Relaxed point defects in Bi2Ge2Te5 (P-3m1)

Each is one defect in a periodic cell, named by the atoms that it adds and removes. Nearby atoms may have rearranged, and its site needn't be the most stable one. Unless it was free, the lattice is the bulk crystal's, which may come from another functional.

Ge in place of one Bi atom (Bi13Ge15Te35, charge -1), relaxed in r2SCAN+rVV10:
63
Lattice="8.606 7.4531 0 -2.1515 11.1796 0 0 0 17.4294" pbc="T T T"
Ge -0.008 2.479 1.703
Ge 2.142 6.205 1.687
Ge 6.448 6.203 1.711
Ge 0.002 9.945 1.705
Ge 4.384 9.909 1.752
Ge 2.087 13.604 1.754
Ge 6.437 13.741 1.75
Te 0.013 4.96 3.331
Te 4.322 4.953 3.331
Te 2.174 8.69 3.339
Te 6.504 8.674 3.346
Te -0.007 12.407 3.333
Te 4.325 12.417 3.34
Te 6.469 16.166 3.337
Bi 0.003 7.486 5.443
Bi 6.474 11.137 5.447
Bi 2.122 11.189 5.443
Bi 2.139 3.703 5.452
Bi 4.353 7.441 5.45
Ge -2.14 11.178 5.492
Bi 4.341 14.939 5.452
Te 0.033 2.328 7.107
Te 6.63 6.273 7.113
Te -0.078 9.995 7.115
Te 2.194 6.203 7.198
Te 4.318 9.923 7.199
Te 6.504 13.636 7.197
Te 2.197 13.67 7.201
Te -0.036 4.968 10.204
Te 4.279 4.992 10.198
Te 2.098 8.72 10.202
Te 6.422 8.718 10.207
Te -0.04 12.445 10.212
Te 4.26 12.441 10.22
Te 6.419 16.169 10.212
Bi 2.147 3.73 11.981
Bi -0.018 7.445 11.976
Bi 4.288 7.461 11.97
Bi 8.595 7.456 11.987
Bi 2.129 11.178 11.985
Bi 6.439 11.178 11.985
Bi 4.291 14.914 11.985
Te -0.014 2.504 14.071
Te 2.139 6.232 14.072
Te 6.436 6.231 14.069
Te -0.014 9.955 14.068
Te 4.288 9.955 14.077
Te 2.138 13.682 14.075
Te 6.438 13.68 14.077
Ge -0.002 4.97 15.75
Ge 4.302 4.962 15.749
Ge 2.149 8.695 15.756
Ge 6.454 8.722 15.762
Ge 0.013 12.392 15.758
Ge 4.3 12.416 15.764
Ge 6.415 16.132 15.754
Te 0.003 0.004 17.415
Te 2.152 3.733 17.417
Te 0.004 7.457 17.418
Te 4.302 7.458 17.419
Te 2.15 11.183 17.42
Te 6.454 11.181 17.413
Te 4.319 14.918 17.415
